Computed properties of NiPtPb2 (P-3m1)

NiPtPb2 was derived from NiPtBi2 (P-3m1; itself a constructed crystal) by replacing Bi by Pb.

Structure relaxed by r2SCAN in our DFT code. Relaxed separately: the hybrid HSE06 (our DFT code), PBEsol (our DFT code) and the machine-learned potential SevenNet-0.

Computing times, on virtual CPUs of a shared AMD EPYC server
Method | k-points | One run
r2SCAN (our DFT code) | 11×11×8 | 52 s on 1 CPU
r2SCAN (VASP) | 11×11×8 | not given
PBEsol (our DFT code) | 11×11×8 | 37 s on 1 CPU
r2SCAN (our DFT code, second run) | 11×11×8 | 34 s on 1 CPU
r2SCAN-L (VASP) | 11×11×8 | not given
HSE06 (our DFT code) | 9×9×7 | 31 s on 6 CPUs
HSEsol (our DFT code) | 9×9×7 | 39 s on 4 CPUs
SevenNet-0 | n/a | under 1 s on 1 CPU
One run is the wall time to compute the 4-atom cell from scratch, at fixed geometry with those k-points, plus any analysis of its bands, orbitals and charges, which differs between methods.

The properties listed below are for a state with no moment on Ni. The Fermi velocity is from interpolated bands, which at times puts it 10 to 20% too low. HSE06 tends to make a metal's bands too wide and its moments too large, so a GGA is often nearer to measurement. The density of states is a broadened average over interpolated bands, and can be 20% or more from the value at the Fermi level itself.

The crystal is trigonal (P-3m1). Its primitive cell in extended XYZ format, in Å:
4
Lattice="4.2288 0 0 -2.1144 3.6622 0 0 0 5.2889" pbc="T T T"
Ni 0 0 0
Pt 0 0 2.644
Pb 0 2.441 1.237
Pb 2.114 1.221 4.052

Property | Method and value
Formation energy (eV/atom) | r2SCAN gives −0.144, HSE06 gives −0.196, PBEsol gives −0.095, SevenNet-0 gives −0.099
Volume per atom (Å³) | r2SCAN gives 20.48, HSE06 gives 20.24, PBEsol gives 20.09, SevenNet-0 gives 21.26
Bulk modulus (GPa) | HSE06 gives 106, PBEsol gives 109, SevenNet-0 gives 91
Density of states at E_F (states/eV per atom) | r2SCAN gives 0.46, HSE06 gives 0.36, PBEsol gives 0.48
Shear modulus (GPa) | HSE06 gives 39, PBEsol gives 40, SevenNet-0 gives 27
Debye temperature from elasticity (K) | HSE06 gives 207, PBEsol gives 210, SevenNet-0 gives 174
Highest phonon at Γ (cm⁻¹) | r2SCAN gives 201, HSE06 gives 208, PBEsol gives 210, SevenNet-0 gives 156
Mean Fermi velocity (10⁵ m/s) | r2SCAN gives 8.4, HSE06 gives 10.8, PBEsol gives 7.9

It has no band gap in r2SCAN. It has none in HSE06 or HSEsol either.

At 0 K, r2SCAN finds no imaginary vibration at the zone centre.